Relaxed structures: Fm-3m TaN(100) on Cc Ga2Se3(010)

9 cells of TaN(100) on 2 of Ga2Se3(010), with [013] along [100]; the film is strained by +1.2% and −4.0% in the plane and +0.9% along its normal. The learned potential PET-MAD placed the film on the substrate, for up to three pairs of terminations. DFT then relaxed up to 6 Å on each side of the interface, with the rest of the substrate held and the rest of the film rigid, and the same atoms of each slab alone.

The strained slab of Fm-3m TaN(100) alone (54 N and 54 Ta atoms), relaxed in r2SCAN+rVV10:
108
Lattice="-2.1419 6.3271 0 -11.1735 -6.3271 0 0 0 25.6" pbc="T T F"
N -9.778 -2.768 6.962
N -5.34 -2.768 6.962
N -11.968 -0.653 6.962
N -7.53 -0.653 6.961
N -3.091 -0.653 6.963
N -9.718 1.455 6.977
N -5.279 1.455 6.977
N -0.841 1.455 6.976
N -3.043 3.559 6.963
Ta -9.782 -4.874 7.373
Ta -11.99 -2.757 7.373
Ta -7.553 -2.757 7.373
Ta -9.74 -0.658 7.373
Ta -5.303 -0.658 7.373
Ta -7.485 1.453 7.373
Ta -3.046 1.453 7.373
Ta -5.257 3.57 7.374
Ta -3.004 5.669 7.373
Ta -9.838 -2.765 9.301
Ta -5.399 -2.765 9.301
Ta -12.041 -0.646 9.3
Ta -7.602 -0.646 9.3
Ta -3.164 -0.646 9.3
Ta -9.821 1.463 9.304
Ta -5.383 1.463 9.305
Ta -0.945 1.463 9.304
Ta -3.104 3.562 9.301
N -9.819 -0.65 9.55
N -9.896 -4.869 9.552
N -12.056 -2.754 9.552
N -7.617 -2.754 9.552
N -5.381 -0.65 9.55
N -7.6 1.458 9.552
N -3.161 1.458 9.552
N -5.321 3.573 9.552
N -3.084 5.677 9.55
N -9.77 -2.755 11.527
N -5.332 -2.755 11.527
N -11.962 -0.645 11.526
N -7.523 -0.645 11.526
N -3.085 -0.645 11.527
N -9.724 1.464 11.53
N -5.285 1.464 11.53
N -0.847 1.465 11.53
N -3.035 3.572 11.527
Ta -9.78 -4.865 11.844
Ta -11.968 -2.754 11.845
Ta -7.529 -2.753 11.845
Ta -9.719 -0.647 11.842
Ta -5.281 -0.647 11.842
Ta -7.483 1.463 11.845
Ta -3.044 1.463 11.845
Ta -5.233 3.574 11.845
Ta -2.984 5.68 11.842
Ta -10.144 -2.773 13.805
Ta -5.705 -2.774 13.805
Ta -12.337 -0.664 13.805
Ta -7.899 -0.664 13.805
Ta -3.46 -0.664 13.805
Ta -10.092 1.444 13.805
Ta -5.654 1.444 13.805
Ta -1.215 1.445 13.805
Ta -3.409 3.554 13.805
N -10.182 -4.881 14.047
N -12.375 -2.772 14.047
N -7.937 -2.772 14.047
N -10.13 -0.663 14.047
N -5.692 -0.663 14.047
N -1.253 -0.663 14.047
N -7.885 1.446 14.047
N -3.447 1.446 14.047
N -5.64 3.555 14.047
N -10.078 -2.769 16.04
N -5.64 -2.769 16.04
N -12.272 -0.66 16.04
N -7.833 -0.66 16.04
N -3.395 -0.66 16.04
N -10.027 1.449 16.04
N -5.588 1.449 16.04
N -1.15 1.449 16.04
N -3.343 3.558 16.04
Ta -10.104 -4.88 16.305
Ta -12.298 -2.771 16.305
Ta -7.859 -2.771 16.305
Ta -10.053 -0.662 16.305
Ta -5.614 -0.662 16.305
Ta -1.176 -0.662 16.305
Ta -7.808 1.447 16.305
Ta -3.369 1.447 16.305
Ta -5.563 3.556 16.305
Ta -10.154 -2.783 18.234
Ta -5.716 -2.783 18.234
Ta -12.348 -0.674 18.234
Ta -7.909 -0.674 18.234
Ta -3.471 -0.674 18.234
Ta -10.102 1.435 18.234
Ta -5.664 1.435 18.234
Ta -1.226 1.435 18.234
Ta -3.419 3.544 18.234
N -10.181 -4.891 18.611
N -7.936 -2.782 18.611
N -10.13 -0.673 18.611
N -5.691 -0.673 18.611
N -1.253 -0.673 18.611
N -7.885 1.436 18.611
N -3.446 1.436 18.611
N -5.639 3.545 18.611
N -1.201 3.545 18.611
